Relaxed surfaces of CsSnP3 (R-3m)

Miller indices refer to the conventional cell with roughly a = 7.0 Å, c = 20.6 Å. A slab's termination, or an adsorbate's site, needn't be the most stable one. Unless it was free, the lattice is the bulk crystal's, which may come from another functional.

A (0001) slab (4 Cs, 12 P and 4 Sn atoms), relaxed in r2SCAN+rVV10:
20
Lattice="7.1399 0 0 -3.57 6.1833 0 0 0 30.0706" pbc="T T F"
Cs 0 0 8.355
Sn 3.57 2.061 10.506
P 0 2.161 11.016
P -1.698 5.103 11.016
P 1.698 5.103 11.016
P -1.709 3.136 12.026
P 1.709 3.136 12.026
P 0 6.096 12.026
Sn 0 0 12.55
Cs 3.57 2.061 14.96
Cs 0 4.122 15.11
Sn 0 0 17.521
P 3.57 0.088 18.045
P 1.861 3.048 18.045
P 5.279 3.048 18.045
P 1.872 1.081 19.055
P 5.268 1.081 19.055
P 3.57 4.022 19.055
Sn 0 4.122 19.565
Cs 0 0 21.716

A (0001) slab (6 Cs, 18 P and 6 Sn atoms), relaxed in r2SCAN+rVV10 with the first 12 atoms held:
30
Lattice="7.1399 0 0 -3.57 6.1833 0 0 0 37.0003" pbc="T T F"
Cs 3.57 2.061 14.951
Cs 0 4.122 15.12
Sn 0 0 17.459
P 3.57 0.081 17.986
P 1.856 3.051 17.986
P 5.284 3.051 17.986
P 1.856 1.071 19.014
P 5.284 1.071 19.014
P 3.57 4.041 19.014
Sn 0 4.122 19.541
Cs 0 0 21.881
Cs 3.57 2.061 22.049
Cs 0 0 8.355
Sn 3.57 2.061 10.506
P 0 2.161 11.016
P -1.698 5.103 11.016
P 1.698 5.103 11.016
P -1.709 3.136 12.026
P 1.709 3.136 12.026
P 0 6.096 12.026
Sn 0 0 12.55
Sn 0 4.122 24.45
P 1.709 0.987 24.974
P 5.431 0.987 24.974
P 3.57 4.21 24.974
P 0 1.961 25.985
P -1.872 5.203 25.985
P 1.872 5.203 25.985
Sn 3.57 2.061 26.494
Cs 0 4.122 28.646
